Relaxed point defects in Zr2FeNiSb2 (R3m)

Each is one defect in a periodic cell, named by the atoms that it adds and removes. Nearby atoms may have rearranged, and its site needn't be the most stable one. Unless it was free, the lattice is the bulk crystal's, which may come from another functional.

Fe in place of one Ni atom (Fe17Ni15Sb32Zr32, charge -2), relaxed in r2SCAN:
96
Lattice="8.641 -4.9889 -6.9974 0 9.9778 -6.9974 8.641 4.9889 6.9974" pbc="T T T"
Fe 8.64 4.99 -11.481
Sb 8.642 4.99 -8.847
Ni 8.642 0 -7.909
Ni 6.484 3.744 -7.918
Ni 10.801 3.744 -7.917
Ni 4.32 7.485 -7.91
Ni 8.642 7.482 -7.917
Ni 12.963 7.484 -7.91
Zr 6.484 -1.248 -6.998
Zr 10.799 -1.247 -6.998
Zr 8.642 2.493 -6.999
Zr 2.162 6.237 -6.998
Zr 6.479 6.237 -6.999
Zr 10.803 6.236 -6.999
Zr 4.32 9.975 -6.998
Zr 12.962 9.975 -6.998
Sb 8.639 0.006 -5.254
Sb 6.483 3.745 -5.258
Sb 10.797 3.745 -5.257
Sb 4.322 7.482 -5.255
Sb 8.641 7.48 -5.257
Sb 12.959 7.484 -5.255
Fe 6.484 -1.252 -4.484
Fe 10.795 -1.252 -4.484
Fe 4.321 2.497 -4.485
Fe 8.64 2.481 -4.497
Fe 12.959 2.497 -4.485
Fe 2.156 6.244 -4.485
Fe 6.466 6.246 -4.497
Fe 10.816 6.246 -4.497
Fe 15.125 6.244 -4.485
Fe 4.312 9.978 -4.484
Fe 8.64 9.977 -4.486
Fe 12.968 9.979 -4.485
Zr 8.639 -2.494 -3.614
Zr 6.484 1.25 -3.611
Zr 10.794 1.25 -3.611
Zr 4.324 4.991 -3.612
Zr 8.641 4.99 -3.573
Zr 12.957 4.991 -3.611
Zr 2.16 8.729 -3.614
Zr 6.479 8.723 -3.611
Zr 10.8 8.724 -3.611
Zr 15.12 8.729 -3.614
Sb 6.48 -1.248 -1.851
Sb 10.803 -1.249 -1.851
Sb 2.159 6.237 -1.851
Sb 15.125 6.237 -1.851
Sb 4.321 9.98 -1.851
Sb 12.964 9.981 -1.852
Sb 4.321 2.496 -1.846
Sb 8.642 2.528 -1.838
Sb 12.963 2.495 -1.845
Sb 6.511 6.22 -1.839
Sb 10.774 6.22 -1.839
Sb 8.642 9.979 -1.845
Ni 2.159 1.247 -0.905
Ni 6.479 1.232 -0.92
Ni 10.804 1.23 -0.921
Ni 15.125 1.246 -0.905
Ni 4.305 4.997 -0.921
Fe 8.642 4.99 -0.906
Ni 12.979 4.996 -0.92
Ni 6.468 8.741 -0.921
Ni 10.817 8.741 -0.921
Ni 8.642 12.475 -0.905
Zr 0.001 -0.001 0
Zr 8.641 0.004 -0.008
Zr 6.506 3.757 -0.026
Zr 10.776 3.756 -0.029
Zr 4.325 7.481 -0.007
Zr 8.642 7.451 -0.03
Zr 12.958 7.481 -0.008
Zr 6.479 11.226 -0.001
Sb 2.161 1.249 1.744
Sb 15.119 1.249 1.744
Sb 6.481 1.254 1.738
Sb 10.8 1.255 1.736
Sb 4.325 4.988 1.738
Sb 8.637 4.988 1.703
Sb 12.955 4.987 1.737
Sb 6.486 8.727 1.736
Sb 10.795 8.727 1.737
Sb 8.64 12.471 1.743
Fe 6.474 3.74 2.549
Fe 10.802 3.741 2.547
Fe 8.64 7.486 2.547
Zr 4.325 2.497 3.387
Zr 8.639 2.504 3.387
Zr 12.952 2.499 3.386
Zr 6.49 6.229 3.387
Zr 10.79 6.23 3.387
Zr 8.64 9.967 3.386
Sb 6.483 3.743 5.152
Sb 10.8 3.744 5.151
Sb 8.642 7.482 5.151
